Relaxed structures from a DFT study of a Si dangling bond (backed by three Si) near the interface of SiO2 on Si0.75Ge0.25(001) strained to Si

They can include metastable forms and reference structures, such as a clean host or a free molecule. Learned potentials proposed many of the starting structures, and made any amorphous part.

A reaction's end (FGe20H5O69Si113), relaxed in r2SCAN:
208
Lattice="10.8886 0 0 0 10.8886 0 0.5327 0.1803 30.2467" pbc="T T T"
O 2.821 8.199 0.149
O 8.335 2.709 0.242
Si 4.416 4.122 0.635
Si 1.663 7.1 0.585
Si 3.936 9.327 0.623
Si 1.285 1.288 0.713
Si 7.254 1.568 0.756
Si 9.452 3.776 0.828
Si 7.451 7.424 0.784
Si 9.17 9.131 0.761
Si 2.82 5.42 1.842
Si 8.315 5.525 1.943
Si 2.83 0.046 1.968
Si 0.11 8.207 1.965
Si 5.568 8.216 1.963
Si 5.69 2.772 2.051
Si 8.297 10.865 2.102
Si 0.047 2.611 2.182
Si 4.218 1.41 3.322
Si 1.503 4.079 3.313
Si 4.198 6.779 3.267
Si 1.478 9.559 3.344
Si 7.005 4.156 3.392
Si 9.692 6.816 3.36
Si 6.858 9.563 3.414
Si 9.615 1.288 3.528
Si 2.877 2.767 4.706
Ge 0.133 5.418 4.749
Ge 5.538 5.45 4.741
Si 2.87 8.177 4.659
Si 8.299 8.194 4.71
Ge 5.508 0.031 4.791
Si 8.311 2.766 4.784
Ge 0.128 10.825 4.84
Ge 1.523 1.401 6.148
Ge 1.529 6.839 6.126
Ge 6.946 6.845 6.144
Si 4.156 9.505 6.141
Ge 6.93 1.418 6.177
Si 4.192 4.083 6.154
Si 9.664 4.067 6.179
Si 9.612 9.483 6.191
Si 8.305 5.436 7.521
Si 2.867 5.452 7.535
Si 5.545 8.199 7.527
Si 11.003 8.158 7.533
Si 2.846 10.879 7.531
Si 8.293 10.892 7.545
Si 11.018 2.731 7.555
Si 5.547 2.763 7.551
Si 4.186 1.385 8.872
Si 9.639 1.375 8.915
Si 1.515 4.074 8.893
Si 6.95 4.089 8.9
Si 4.203 6.835 8.907
Si 9.652 6.796 8.883
Si 1.478 9.519 8.887
Si 6.917 9.54 8.894
Si 8.295 8.167 10.22
Si 2.882 2.743 10.271
Si 8.3 2.751 10.292
Ge 5.571 5.443 10.29
Ge 11.004 5.407 10.271
Si 2.85 8.204 10.274
Ge 5.525 10.914 10.27
Ge 10.995 10.864 10.295
Si 9.595 9.477 11.646
Ge 1.533 1.375 11.68
Ge 6.892 1.42 11.703
Si 4.219 4.071 11.694
Si 9.656 4.067 11.706
Ge 1.514 6.796 11.674
Ge 6.976 6.835 11.697
Si 4.166 9.57 11.684
Si 10.936 8.106 13.008
Si 5.556 8.239 12.999
Si 8.223 10.827 12.987
Si 11.039 2.721 13.05
Si 2.911 5.435 13.069
Si 8.334 5.434 13.097
Si 2.858 10.908 13.135
Si 5.537 2.785 13.163
Si 9.606 1.29 14.252
Si 1.419 9.433 14.315
Si 1.556 4.06 14.41
Si 4.269 6.888 14.373
Si 6.879 9.531 14.431
Si 6.977 4.138 14.506
Si 9.647 6.803 14.5
Si 4.184 1.422 14.562
Si 10.897 10.754 15.587
Si 8.374 2.653 15.704
Si 2.805 8.161 15.7
Ge 11.09 5.413 15.819
Ge 5.771 5.743 15.846
Si 8.272 8.223 15.806
Si 3.026 2.976 15.947
Ge 5.578 10.919 15.909
O 1.074 0.895 16.292
Si 10.077 3.619 16.984
Si 4.209 4.605 17.086
Si 1.815 6.578 17.122
Si 3.955 9.613 17.097
Si 9.419 9.76 17.099
Si 7.298 1.165 17.155
Si 0.812 2.007 17.443
O 2.319 2.626 17.447
Ge 6.939 7.185 17.503
O 3.028 5.609 17.651
O 8.369 10.908 17.654
H 3.023 10.538 17.801
H 9.648 3.986 18.346
O 5.018 3.983 18.356
O 1.108 7.223 18.437
O 9.995 8.973 18.421
O 6.804 2.016 18.456
Si 5.338 8.568 18.615
O 11.205 1.205 18.759
Si 6.322 3.414 19.114
O 7.549 4.483 19.15
O 9.595 6.423 19.188
Si 10.636 7.679 19.171
Si 8.014 6.035 19.382
O 5.932 9.864 19.456
O 4.761 7.536 19.764
Si 10.927 1.243 20.348
O 5.852 3.123 20.616
O 9.338 1.186 20.713
O 11.047 8.143 20.664
O 0.679 2.616 20.877
O 4.653 0.803 21.023
O 7.753 6.341 20.969
Si 5.642 10.419 20.957
O 0.71 10.786 20.97
O 3.264 2.986 21.24
Si 4.569 7.676 21.373
Si 4.721 2.358 21.473
O 1.59 4.979 21.627
Si 10.942 9.448 21.615
O 7.045 10.9 21.569
O 3.044 7.274 21.727
Si 8.601 0.264 21.838
Si 1.784 3.359 21.785
O 4.937 9.206 21.78
O 9.362 9.724 21.867
O 5.527 6.678 22.199
Si 7.027 6.121 22.409
Si 2.333 6.079 22.553
O 7.007 4.561 22.864
O 5.217 2.544 23.006
O 0.799 9.172 23.012
O 8.742 0.984 23.269
O 1.514 2.828 23.284
O 3.474 5.246 23.345
O 7.714 6.978 23.599
O 1.342 6.697 23.663
Si 6.22 3.516 23.834
H 1.976 3.222 24.031
Si 0.672 8.07 24.184
O 10.024 7.765 24.486
Si 8.094 1.212 24.723
O 7.218 2.574 24.684
O 5.361 4.39 24.894
Si 3.929 5.125 24.883
Si 8.589 7.233 24.938
O 7.184 10.806 25.129
O 2.773 4.189 25.543
O 1.371 8.619 25.515
O 4.03 6.585 25.553
O 9.325 1.423 25.749
O 8.738 5.828 25.745
O 7.958 8.379 25.902
O 5.438 8.835 25.937
Si 6.881 9.566 26.141
H 2.824 10.611 26.089
O 0.774 2.672 26.358
Si 4.544 7.669 26.645
Si 2.149 9.444 26.666
Si 2.032 3.565 26.835
Si 10.172 2.231 26.854
O 9.393 3.614 27.192
Si 8.967 5.183 27.214
O 3.256 8.414 27.291
O 3.091 2.62 27.604
O 6.918 10.211 27.634
O 5.231 4.181 27.658
O 5.404 6.84 27.746
O 1.6 4.796 27.78
O 1.092 9.956 27.783
O 10.154 6.035 27.95
O 5.365 1.471 27.976
O 7.58 5.275 28.018
O 10.364 1.2 28.098
Si 4.549 2.836 28.262
Si 6.016 5.455 28.323
Si 6.152 0.252 28.713
Si 0.572 5.539 28.777
Si 11.03 10.779 28.798
O 9.917 9.769 29.423
O 1.384 6.74 29.499
F 7.635 7.471 29.462
O 5.104 10.212 29.534
O 7.224 0.945 29.699
O 4.419 3.125 29.854
O 10.939 4.456 29.852
O 5.775 5.377 29.935
H 2.339 2.431 29.988
O 0.975 0.354 30.1

A reaction's end (FGe20H7O70Si113), relaxed in HSE06:
211
Lattice="10.8886 0 0 0 10.8886 0 0.5327 0.1803 30.2467" pbc="T T T"
O 2.841 8.243 0.177
O 8.301 2.752 0.267
Si 4.463 4.159 0.598
Si 1.702 7.109 0.553
Si 1.294 1.338 0.707
Si 3.939 9.374 0.661
Si 7.253 1.594 0.788
Si 9.4 3.855 0.811
Si 7.392 7.529 0.945
Si 9.159 9.198 0.888
Si 2.866 5.461 1.83
Si 2.807 0.082 1.983
Si 8.275 5.572 1.983
Si 0.121 8.197 1.966
Si 0.039 2.688 2.139
Si 5.67 2.792 2.054
Si 5.519 8.303 2.077
Si 8.3 0.059 2.171
Si 4.206 1.437 3.335
Si 1.522 4.118 3.29
Si 4.181 6.81 3.314
Si 1.471 9.568 3.345
Si 6.982 4.179 3.406
Si 9.692 6.836 3.375
Si 9.643 1.372 3.543
Si 6.864 9.63 3.474
Si 2.87 2.8 4.706
Ge 0.144 5.438 4.748
Si 2.853 8.206 4.686
Si 8.306 8.225 4.724
Ge 5.496 0.084 4.83
Si 8.308 2.811 4.798
Ge 5.529 5.474 4.764
Ge 0.129 10.857 4.834
Ge 1.515 6.865 6.143
Ge 1.524 1.427 6.151
Ge 6.931 1.463 6.198
Si 4.178 4.109 6.166
Si 9.667 4.101 6.187
Ge 6.947 6.872 6.151
Si 4.149 9.532 6.157
Si 9.611 9.521 6.195
Si 2.856 5.476 7.545
Si 8.306 5.465 7.527
Si 5.54 8.222 7.532
Si 10.991 8.189 7.539
Si 2.841 10.905 7.54
Si 5.538 2.799 7.563
Si 11.01 2.751 7.556
Si 8.286 10.918 7.551
Si 4.181 1.41 8.876
Si 9.633 1.398 8.916
Si 1.507 4.092 8.893
Si 6.947 4.117 8.902
Si 9.643 6.825 8.887
Si 4.196 6.857 8.908
Si 1.472 9.542 8.888
Si 6.911 9.562 8.895
Si 8.284 8.188 10.221
Si 2.873 2.762 10.268
Si 8.291 2.77 10.288
Ge 10.995 5.427 10.267
Ge 5.564 5.465 10.289
Si 2.841 8.224 10.271
Ge 5.519 10.933 10.27
Ge 10.985 10.882 10.293
Si 9.586 9.492 11.643
Ge 1.525 1.39 11.675
Ge 6.887 1.435 11.703
Si 4.212 4.086 11.687
Si 9.646 4.084 11.697
Ge 1.506 6.812 11.671
Ge 6.966 6.854 11.696
Si 4.154 9.587 11.677
Si 11.023 2.733 13.036
Si 10.921 8.12 13.001
Si 5.54 8.253 12.989
Si 8.217 10.836 12.985
Si 2.903 5.445 13.058
Si 8.322 5.444 13.088
Si 2.846 10.918 13.127
Si 5.524 2.797 13.154
Si 9.601 1.302 14.246
Si 1.405 9.446 14.305
Si 1.541 4.066 14.388
Si 4.255 6.899 14.358
Si 6.866 9.537 14.417
Si 4.172 1.43 14.547
Si 6.966 4.144 14.491
Si 9.631 6.811 14.488
Si 10.881 10.759 15.581
Si 8.36 2.657 15.688
Si 2.787 8.164 15.681
Ge 11.075 5.412 15.794
Ge 5.757 5.749 15.824
Si 8.246 8.219 15.792
Si 3.004 2.981 15.921
Ge 5.563 10.921 15.889
O 1.054 0.875 16.318
Si 10.066 3.616 16.964
Si 7.282 1.164 17.134
Si 4.188 4.607 17.055
Si 1.796 6.576 17.098
Si 3.942 9.611 17.073
Si 9.395 9.754 17.077
Si 0.804 2.009 17.445
O 2.305 2.634 17.419
Ge 6.921 7.172 17.49
O 3.011 5.612 17.62
O 8.355 10.909 17.625
H 3.017 10.532 17.787
O 5 3.978 18.315
H 9.634 4.001 18.318
O 6.776 2.01 18.431
O 1.079 7.214 18.409
O 9.973 8.959 18.391
Si 5.311 8.552 18.589
O 0.338 1.242 18.788
Si 6.291 3.405 19.087
O 7.525 4.464 19.12
Si 10.613 7.672 19.147
O 9.57 6.419 19.175
Si 7.996 6.011 19.366
O 5.903 9.843 19.428
O 4.722 7.528 19.736
Si 10.924 1.231 20.368
O 5.803 3.124 20.584
O 11.033 8.136 20.636
O 9.328 1.16 20.694
Si 5.619 10.396 20.926
O 4.641 0.785 20.991
O 0.659 2.584 20.953
O 7.739 6.283 20.956
O 0.694 10.764 20.977
O 3.244 2.945 21.303
Si 4.546 7.661 21.344
Si 4.713 2.331 21.466
O 7.029 10.865 21.524
Si 10.918 9.423 21.605
O 1.583 4.949 21.666
O 3.031 7.246 21.713
Si 8.578 0.232 21.801
Si 1.769 3.332 21.845
O 4.909 9.191 21.752
O 9.337 9.694 21.835
O 5.516 6.67 22.157
Si 7.004 6.104 22.392
Si 2.337 6.062 22.564
O 6.963 4.564 22.907
O 5.265 2.478 22.98
O 0.745 9.136 23.014
O 8.708 0.946 23.229
O 1.5 2.83 23.352
O 3.484 5.239 23.353
O 7.702 7.002 23.546
O 1.365 6.693 23.678
Si 6.212 3.465 23.846
H 1.9 3.283 24.099
Si 0.659 8.044 24.197
O 10.027 7.683 24.515
Si 8.127 1.181 24.704
O 7.243 2.539 24.682
O 5.288 4.26 24.911
Si 3.918 5.104 24.892
Si 8.563 7.185 24.9
O 7.239 10.78 25.167
O 4.134 6.563 25.532
O 1.355 8.623 25.518
O 9.428 1.369 25.648
O 2.689 4.298 25.583
O 8.627 5.729 25.63
O 7.968 8.324 25.901
O 5.467 8.836 25.981
Si 6.921 9.54 26.17
H 2.816 10.583 26.177
O 0.805 2.689 26.469
Si 4.599 7.631 26.652
Si 2.153 9.384 26.698
Si 10.19 2.17 26.82
Si 2.093 3.575 26.907
O 9.262 3.475 27.105
Si 9.043 5.078 27.053
O 3.275 8.338 27.271
O 3.285 2.638 27.468
O 10.453 5.773 27.461
O 5.537 4.129 27.657
O 5.488 6.794 27.727
O 6.976 10.17 27.67
O 1.085 9.845 27.842
O 10.344 1.106 28.042
O 5.469 1.454 28.01
O 1.761 4.663 28.026
O 7.81 5.441 28.068
Si 4.696 2.853 28.219
Si 6.199 5.462 28.327
Si 6.22 0.224 28.749
Si 0.595 5.573 28.737
Si 11.048 10.755 28.813
H 9.112 6.846 29.07
H 10.156 7.957 29.11
O 1.555 6.71 29.425
O 9.961 7.076 29.469
O 9.953 9.76 29.511
F 7.446 7.642 29.634
O 5.154 10.216 29.574
O 7.287 0.902 29.749
O 4.448 3.205 29.784
O 10.781 4.564 29.785
O 5.91 5.368 29.93
H 2.42 2.456 29.998
O 1.002 0.416 30.064

A reaction's end (FGe20H7O70Si113), relaxed in HSE06:
211
Lattice="10.8886 0 0 0 10.8886 0 0.5327 0.1803 30.2467" pbc="T T T"
O 2.818 8.196 0.143
O 8.351 2.735 0.256
Si 1.673 7.094 0.596
Si 3.933 9.336 0.598
Si 7.219 1.619 0.7
Si 4.436 4.145 0.653
Si 1.334 1.278 0.769
Si 9.499 3.741 0.867
Si 7.582 7.348 0.925
Si 9.259 9.126 0.858
Si 2.832 5.423 1.856
Si 5.598 8.192 1.917
Si 8.399 5.461 2.047
Si 0.177 8.191 2.036
Si 2.852 10.897 2.016
Si 5.709 2.793 2.072
Si 8.27 10.885 2.051
Si 0.07 2.573 2.223
Si 4.239 1.41 3.332
Si 1.522 4.07 3.328
Si 4.22 6.79 3.264
Si 7.022 4.135 3.446
Si 9.749 6.805 3.42
Si 1.518 9.546 3.406
Si 6.867 9.555 3.379
Si 9.585 1.272 3.527
Si 2.897 2.762 4.716
Si 2.909 8.165 4.694
Si 8.313 8.199 4.703
Si 8.325 2.747 4.82
Ge 0.175 5.399 4.794
Ge 5.547 5.457 4.751
Ge 0.117 10.819 4.844
Ge 5.532 10.908 4.787
Ge 1.526 1.398 6.147
Ge 6.962 6.85 6.147
Ge 6.943 1.395 6.198
Si 4.208 4.079 6.164
Si 9.682 4.055 6.202
Ge 1.566 6.828 6.158
Si 4.186 9.504 6.158
Si 9.62 9.472 6.202
Si 8.319 5.434 7.524
Si 5.568 8.198 7.542
Si 11.018 8.15 7.538
Si 2.856 10.875 7.529
Si 0.145 2.723 7.572
Si 5.56 2.756 7.556
Si 2.894 5.439 7.56
Si 8.31 10.878 7.562
Si 4.192 1.383 8.872
Si 9.653 1.369 8.924
Si 1.531 4.066 8.905
Si 6.964 4.084 8.899
Si 4.224 6.833 8.918
Si 9.664 6.792 8.886
Si 1.491 9.515 8.886
Si 6.934 9.533 8.91
Si 8.311 8.16 10.226
Si 2.896 2.737 10.276
Si 8.312 2.747 10.292
Ge 5.59 5.438 10.294
Ge 11.016 5.404 10.273
Si 2.862 8.202 10.274
Ge 5.533 10.913 10.27
Ge 11.009 10.857 10.298
Si 9.608 9.472 11.647
Ge 1.546 1.369 11.682
Ge 6.9 1.419 11.704
Si 4.231 4.068 11.694
Si 9.665 4.065 11.703
Ge 1.524 6.795 11.676
Ge 6.989 6.832 11.701
Si 4.172 9.57 11.681
Si 11.046 2.719 13.041
Si 10.945 8.108 13.01
Si 5.56 8.238 12.993
Si 8.232 10.819 12.982
Si 2.924 5.433 13.065
Si 8.345 5.43 13.095
Si 2.869 10.902 13.136
Si 5.543 2.785 13.162
Si 9.615 1.29 14.238
Si 1.429 9.433 14.316
Si 1.562 4.058 14.395
Si 4.274 6.89 14.368
Si 6.881 9.527 14.422
Si 6.982 4.138 14.498
Si 9.648 6.805 14.494
Si 4.19 1.42 14.557
Si 10.9 10.756 15.575
Si 8.381 2.65 15.68
Si 2.813 8.158 15.699
Ge 11.098 5.415 15.796
Ge 5.779 5.749 15.838
Si 8.263 8.216 15.799
Si 3.026 2.976 15.932
Ge 5.584 10.916 15.9
O 1.068 0.89 16.296
Si 10.078 3.625 16.955
Si 7.307 1.169 17.136
Si 4.21 4.605 17.069
Si 1.817 6.572 17.113
Si 3.964 9.611 17.094
Si 9.415 9.758 17.073
Si 0.81 2.018 17.428
O 2.317 2.629 17.426
Ge 6.936 7.184 17.511
O 3.03 5.606 17.636
O 8.374 10.91 17.629
H 3.029 10.539 17.787
O 5.03 3.986 18.33
H 9.633 4.005 18.307
O 6.817 2.031 18.43
O 1.097 7.209 18.424
O 9.995 8.961 18.383
Si 5.334 8.571 18.627
O 11.204 1.24 18.755
Si 6.324 3.417 19.099
O 7.548 4.487 19.163
O 9.589 6.434 19.207
Si 10.632 7.684 19.155
Si 8.012 6.036 19.398
O 5.925 9.866 19.463
O 4.756 7.55 19.784
Si 10.916 1.276 20.337
O 5.833 3.115 20.591
O 11.048 8.181 20.634
O 9.326 1.214 20.691
O 0.658 2.648 20.875
O 4.634 0.804 21.013
O 7.749 6.336 20.986
Si 5.634 10.431 20.957
O 0.696 10.821 20.96
O 3.245 2.993 21.224
Si 4.699 2.361 21.45
Si 4.57 7.693 21.391
O 1.588 4.994 21.634
Si 10.927 9.479 21.588
O 7.035 10.93 21.559
Si 8.592 0.291 21.813
Si 1.772 3.374 21.779
O 3.051 7.284 21.752
O 4.936 9.224 21.791
O 9.347 9.75 21.83
O 5.536 6.71 22.222
Si 7.026 6.132 22.427
Si 2.315 6.098 22.566
O 6.974 4.574 22.88
O 5.19 2.552 22.98
O 0.768 9.2 22.989
O 8.753 1.014 23.241
O 1.506 2.83 23.271
O 3.435 5.262 23.378
O 1.296 6.728 23.641
O 7.732 6.969 23.623
Si 6.184 3.512 23.823
H 1.968 3.208 24.023
Si 0.655 8.111 24.169
O 10.012 7.834 24.525
Si 8.07 1.21 24.682
O 7.189 2.565 24.655
O 5.316 4.356 24.896
Si 3.889 5.096 24.908
Si 8.587 7.268 24.963
O 7.166 10.782 25.014
O 1.394 8.664 25.472
O 2.732 4.152 25.553
O 3.994 6.542 25.598
O 9.265 1.413 25.75
O 8.79 5.872 25.78
O 5.404 8.802 25.846
O 7.916 8.405 25.919
Si 6.809 9.597 26.067
H 2.844 10.65 26.063
O 0.723 2.64 26.366
Si 4.523 7.673 26.624
Si 2.162 9.484 26.631
Si 1.935 3.595 26.841
Si 10.126 2.192 26.862
O 9.38 3.602 27.199
Si 8.915 5.148 27.219
O 3.255 8.446 27.262
O 6.741 10.335 27.503
O 2.947 2.727 27.734
O 5.094 4.245 27.664
O 1.414 4.88 27.666
O 1.099 9.983 27.741
O 5.398 6.892 27.75
O 5.208 1.512 27.912
O 7.485 5.222 27.932
O 10.304 1.143 28.093
O 9.99 6.034 28.115
Si 4.457 2.883 28.284
Si 5.948 5.474 28.313
Si 6.055 0.336 28.681
Si 0.509 5.55 28.814
Si 11.069 10.775 28.805
H 8.669 7.094 29.007
H 7.587 8.802 29.375
O 1.351 6.733 29.526
O 7.884 7.394 29.491
O 10.075 9.696 29.506
O 4.967 10.347 29.524
O 7.069 1.23 29.585
F 7.417 9.684 29.782
O 4.448 3.146 29.882
O 10.985 4.432 29.89
O 5.763 5.401 29.928
O 1.054 0.438 30.033
H 2.455 2.484 30.163

A reaction's end (FGe20H5O69Si113), relaxed in HSE06:
208
Lattice="10.8886 0 0 0 10.8886 0 0.5327 0.1803 30.2467" pbc="T T T"
O 2.828 8.192 0.177
O 8.331 2.712 0.271
Si 4.423 4.126 0.643
Si 1.672 7.093 0.604
Si 3.94 9.321 0.646
Si 1.29 1.28 0.725
Si 7.254 1.567 0.773
Si 7.464 7.426 0.817
Si 9.184 9.136 0.781
Si 9.451 3.775 0.851
Si 2.832 5.421 1.858
Si 2.826 0.035 1.985
Si 8.319 5.522 1.968
Si 0.117 8.201 1.98
Si 5.574 8.214 1.982
Si 5.687 2.77 2.061
Si 8.3 10.865 2.116
Si 0.052 2.604 2.191
Si 4.216 1.407 3.329
Si 1.511 4.073 3.318
Si 4.203 6.778 3.282
Si 7.003 4.151 3.403
Si 9.696 6.816 3.374
Si 1.481 9.551 3.36
Si 6.864 9.561 3.425
Si 9.617 1.288 3.539
Si 2.88 2.765 4.713
Si 2.874 8.174 4.67
Si 8.303 8.193 4.718
Ge 5.508 0.03 4.797
Si 8.313 2.765 4.789
Ge 0.139 5.412 4.754
Ge 5.539 5.447 4.751
Ge 0.128 10.821 4.849
Ge 1.532 6.834 6.133
Ge 6.949 6.843 6.15
Si 4.158 9.503 6.147
Ge 1.525 1.4 6.153
Ge 6.932 1.416 6.181
Si 4.192 4.08 6.161
Si 9.666 4.065 6.182
Si 9.613 9.48 6.198
Si 2.869 5.448 7.54
Si 8.308 5.433 7.523
Si 5.546 8.198 7.53
Si 11.004 8.155 7.534
Si 2.848 10.876 7.533
Si 8.294 10.889 7.547
Si 11.017 2.73 7.557
Si 5.548 2.761 7.552
Si 4.186 1.384 8.87
Si 9.638 1.375 8.913
Si 1.516 4.071 8.891
Si 6.952 4.086 8.896
Si 4.203 6.834 8.906
Si 9.652 6.794 8.881
Si 1.479 9.516 8.883
Si 6.918 9.538 8.893
Si 8.296 8.165 10.214
Si 2.883 2.741 10.264
Si 8.299 2.748 10.287
Ge 5.572 5.441 10.283
Ge 11.005 5.407 10.267
Si 2.849 8.203 10.27
Ge 5.526 10.913 10.267
Ge 10.995 10.862 10.288
Si 9.595 9.474 11.637
Ge 1.534 1.372 11.671
Ge 6.891 1.419 11.702
Si 4.218 4.069 11.685
Si 9.654 4.066 11.696
Ge 1.514 6.796 11.671
Ge 6.975 6.835 11.689
Si 4.162 9.57 11.675
Si 11.036 2.72 13.034
Si 10.933 8.11 13.001
Si 5.551 8.238 12.985
Si 8.225 10.82 12.979
Si 2.914 5.432 13.059
Si 8.332 5.432 13.085
Si 2.857 10.905 13.126
Si 5.531 2.785 13.154
Si 9.609 1.289 14.235
Si 1.419 9.436 14.308
Si 1.552 4.056 14.389
Si 4.266 6.888 14.36
Si 6.873 9.527 14.415
Si 6.972 4.138 14.488
Si 9.639 6.805 14.483
Si 4.178 1.42 14.551
Si 10.891 10.754 15.575
Si 8.371 2.65 15.673
Si 2.805 8.158 15.687
Ge 11.088 5.413 15.788
Ge 5.769 5.745 15.83
Si 8.255 8.214 15.79
Si 3.013 2.974 15.929
Ge 5.574 10.915 15.891
O 1.056 0.878 16.312
Si 10.068 3.622 16.948
Si 7.297 1.166 17.129
Si 4.201 4.601 17.062
Si 1.81 6.572 17.1
Si 3.956 9.608 17.085
Si 9.404 9.753 17.068
Si 0.798 2.015 17.435
O 2.304 2.629 17.423
Ge 6.931 7.18 17.499
O 3.022 5.605 17.625
O 8.364 10.908 17.62
H 3.023 10.534 17.781
O 5.019 3.983 18.325
H 9.624 4.005 18.299
O 6.805 2.026 18.423
O 1.092 7.214 18.408
O 9.986 8.96 18.379
Si 5.332 8.568 18.614
O 11.189 1.255 18.77
Si 6.315 3.413 19.092
O 7.541 4.481 19.144
Si 10.628 7.68 19.144
O 9.588 6.427 19.184
Si 8.011 6.029 19.38
O 5.92 9.864 19.451
O 4.76 7.542 19.766
Si 10.918 1.266 20.357
O 5.831 3.116 20.586
O 11.049 8.166 20.625
O 9.332 1.204 20.729
O 0.668 2.628 20.905
O 4.647 0.8 21.017
O 7.756 6.327 20.967
Si 5.637 10.42 20.95
O 0.7 10.801 20.955
O 3.254 2.98 21.248
Si 4.576 7.68 21.375
Si 4.713 2.355 21.459
O 1.595 4.981 21.649
Si 10.936 9.459 21.586
O 7.042 10.9 21.554
O 3.057 7.27 21.731
Si 8.594 0.262 21.833
Si 1.782 3.362 21.803
O 4.936 9.211 21.778
O 9.356 9.726 21.835
O 5.546 6.698 22.201
Si 7.037 6.123 22.41
Si 2.338 6.088 22.564
O 6.993 4.566 22.868
O 5.222 2.542 22.984
O 0.785 9.178 22.983
O 8.733 0.951 23.277
O 1.522 2.831 23.3
O 3.473 5.26 23.363
O 7.742 6.967 23.598
O 1.345 6.721 23.66
Si 6.212 3.509 23.825
H 1.971 3.234 24.047
Si 0.674 8.095 24.172
O 10.033 7.787 24.499
Si 8.09 1.208 24.725
O 7.215 2.566 24.664
O 5.345 4.359 24.893
Si 3.928 5.119 24.895
Si 8.602 7.241 24.941
O 7.181 10.814 25.156
O 1.386 8.668 25.482
O 2.763 4.201 25.557
O 4.054 6.573 25.565
O 9.325 1.44 25.739
O 8.763 5.845 25.756
O 7.955 8.386 25.894
O 5.44 8.831 25.962
H 2.845 10.629 26.125
Si 6.879 9.568 26.158
O 0.777 2.671 26.375
Si 4.544 7.662 26.658
Si 2.152 9.454 26.665
Si 2.033 3.567 26.849
Si 10.171 2.232 26.854
O 9.397 3.618 27.192
Si 8.977 5.188 27.219
O 3.244 8.403 27.28
O 3.101 2.628 27.609
O 5.253 4.171 27.67
O 6.911 10.209 27.652
O 1.598 4.785 27.804
O 5.393 6.832 27.765
O 1.084 9.949 27.778
O 5.36 1.466 28.006
O 7.585 5.288 28.01
O 10.163 6.027 27.967
O 10.354 1.187 28.085
Si 4.554 2.838 28.275
Si 6.024 5.452 28.331
Si 6.153 0.249 28.735
Si 0.575 5.531 28.8
Si 11.032 10.778 28.796
O 9.933 9.771 29.446
O 1.394 6.723 29.525
F 7.656 7.465 29.498
O 5.114 10.211 29.565
O 7.224 0.946 29.716
O 4.413 3.142 29.86
O 10.933 4.46 29.877
O 5.79 5.368 29.942
H 2.378 2.427 30.027
O 0.987 0.372 30.081
